Computed properties of Li8O2BrCl3 (Amm2)

Li8O2BrCl3 was derived from Li4OBr2 (I4/mmm; itself a constructed crystal) by replacing 75% of the Br by Cl in an ordered pattern.

The geometry is from HSE06 (VASP, 520 eV cutoff) under symmetry constraints. Values from r2SCAN (VASP) follow a separate relaxation.

Computing times, on virtual CPUs of a shared Intel Xeon server
Method | k-points | One run
HSE06 (VASP) | 3×3×3 | 5.9 min on 6 CPUs
r2SCAN (VASP) | 4×5×5 | 5.8 min on 1 CPU
LAK (VASP) | 4×5×5 | 13 min on 1 CPU
CAM-B3LYP (VASP) | 3×3×3 | 2.4 min on 8 CPUs
RPA@r2SCAN (VASP) | n/a | 1.9 h on 16 CPUs
One run is the wall time to compute the 14-atom cell from scratch, at fixed geometry with those k-points, plus any analysis of its bands, orbitals and charges, which differs between methods. Semilocal runs correct the energies, forces and stresses of HSE06 (VASP) for a coarse k-mesh, and a single run's time leaves them out. The RPA's time for a cell covers about twenty starts of its program, on the primitive cell and several k-meshes, which count as one run.

The formation energy's elemental references include the Br2 molecule. The HSE06 k-mesh is coarse, which can put its gap about 0.05 eV off.

{"space_group": "Amm2 (No. 38)", "abc_angstrom": [5.419, 5.42, 13.015], "angles": [90, 90, 90], "sites": [["Li", "8f", 0.2517, 0.2514, 0.4977], ["Li", "2a", 0, 0, 0.1455], ["Li", "2b", 0.5, 0, 0.6444], ["Li", "2b", 0.5, 0, 0.3527], ["Li", "2a", 0, 0, 0.8567], ["O", "2a", 0, 0, 0.0001], ["O", "2b", 0.5, 0, 0.4987], ["Cl", "2a", 0, 0, 0.3494], ["Cl", "2b", 0.5, 0, 0.8503], ["Cl", "2b", 0.5, 0, 0.1537], ["Br", "2a", 0, 0, 0.6574]]}

Band gap (eV): HSE06 gives 6.49, r2SCAN gives 5.82
Formation energy (eV/atom): HSE06 gives −1.884, r2SCAN gives −2.016
Volume per atom (Å³): HSE06 gives 13.65, r2SCAN gives 13.53
Harmonic-mean electron mass (m_e): r2SCAN gives 0.533

In HSE06 the conduction edge is mainly Cl s and Li s. CAM-B3LYP typically makes a semiconductor's gap 2.5 eV too wide. The hybrid CAM-B3LYP in the program VASP disagrees on the band gap, giving 9.71 eV.

At 0 K, the machine-learned potential MACE-MPA-0 finds it unstable, with imaginary vibration at the zone centre (down to 51i cm⁻¹). Its HSE06 energy of mixing from Li4OBr2 and Li4OCl2 in the I4/mmm structure is +4 meV/atom. The RPA's numerical error is about 5 meV per atom in a crystal with a clear gap and 15 in one without, or at times three times that, so it doesn't resolve smaller differences. In RPA@r2SCAN (VASP), at the HSE06 geometry, this crystal's formation energy from the elements is −2.023 eV/atom, and its energy of mixing from Li4OBr2 and Li4OCl2 in the I4/mmm structure is 5.4 meV/atom.